Relaxed surfaces of MnV2O4 (Fd-3m)

Miller indices refer to the conventional cell with roughly a = 8.5 Å. A slab's termination, or an adsorbate's site, needn't be the most stable one. Unless it was free, the lattice is the bulk crystal's, which may come from another functional.

A (311) slab with N added as an adsorbate (Mn16NO64V32, net moment 44.7 μB), relaxed in RPBE with the first 57 atoms held:
113
Lattice="10.4609 0 0 -3.487 11.6201 0 0 0 24.8795" pbc="T T F"
O 4.574 4.329 6.649
O 2.959 10.231 6.636
O 5.416 1.619 6.705
O -1.433 7.371 6.679
O 3.495 7.605 6.716
V 1.912 8.685 6.697
O 0 1.578 6.83
O -0.841 4.412 6.752
O -2.415 10.45 6.802
Mn 8.584 1.08 7.204
Mn 7.288 6.756 7.281
V 5.656 3.187 7.35
V -0.855 9.296 7.408
V 1.452 0.5 7.522
Mn 3.443 5.726 7.478
V -0.366 6.079 7.473
V 4.347 9.132 7.536
Mn 1.614 11.397 7.482
V 0.633 3.287 7.575
O 2.255 2.215 7.812
O 1.434 5.202 7.845
O 0.657 7.976 7.908
O 6.111 8.244 7.926
O 7.635 2.581 8.026
O 5.265 10.871 7.983
O 6.823 5.051 8.067
O -0.252 11.173 8.083
V 8.619 4.339 8.489
V 7.022 9.997 8.578
O -1.7 9.16 9.228
O 0.868 0.132 9.312
O 5.282 3.184 9.261
O -0.162 3.35 9.298
O -0.837 5.946 9.332
O 4.365 6.089 9.337
O 3.576 9 9.292
O 6.101 0.238 9.367
Mn 3.357 2.637 9.405
Mn 1.652 8.439 9.604
V 5.216 7.889 9.794
V 4.312 10.821 9.83
V 6.892 2.074 9.888
V 0.92 5.024 9.88
V 6.007 5.018 9.917
V -0.838 10.885 9.999
O 7.68 3.932 10.337
Mn -1.747 7.451 10.347
O 5.991 9.697 10.32
Mn -0.07 1.589 10.408
O 6.803 6.815 10.491
O 3.501 0.97 10.625
O 8.479 0.992 10.554
O 2.575 4.068 10.611
O 1.764 6.695 10.669
O 0.789 9.899 10.699
V 5.202 0.021 11.195
V 3.515 5.789 11.185
O 4.459 7.524 11.683
O 3.464 10.742 11.705
O 6.134 1.749 11.765
O 0.231 4.822 11.82
O 5.224 4.869 11.77
O -1.576 10.611 11.893
O 1.036 1.875 12.031
Mn 8.785 4.226 11.968
O -0.758 7.755 12.052
Mn 6.977 9.929 12.058
V 6.109 6.593 12.432
V 2.711 0.784 12.459
V 7.788 0.795 12.483
V 1.808 3.72 12.486
V 0.89 6.618 12.57
V 0.029 9.552 12.579
Mn 3.593 8.994 12.707
Mn 5.352 3.185 12.96
O 2.594 5.535 13.003
O 0.875 11.337 13.05
O 6.058 11.475 13.025
O 8.851 2.464 13.07
O 3.429 2.61 13.139
O 7.873 5.687 13.071
O 1.675 8.433 13.097
O 6.973 8.258 13.193
V -1.755 7.439 13.796
V 0.064 1.49 13.863
O 1.863 0.77 14.313
O 1.036 3.235 14.317
O 5.464 6.345 14.365
O -0.004 6.581 14.447
O 7.279 0.596 14.529
O -0.798 9.181 14.467
O 4.471 9.313 14.511
O 6.428 3.635 14.569
V 8.059 2.553 14.808
V 7.237 5.351 14.843
Mn 3.569 5.768 14.843
Mn 5.302 0.013 14.919
V 0.989 8.291 14.88
V 5.575 11.399 14.871
V 3.023 2.499 15.041
Mn -1.999 10.638 15.073
Mn 0.107 4.726 15.18
V 5.995 8.146 15.316
O 8.688 4.253 15.545
O 7.669 7.044 15.532
O 9.555 1.419 15.61
O 6.668 10.1 15.6
O 4.126 1.376 15.733
O 2.365 7.149 15.723
O 3.203 4.048 15.759
O 1.891 9.784 15.753
V 3.433 8.633 15.905
N 4.973 8.065 16.711
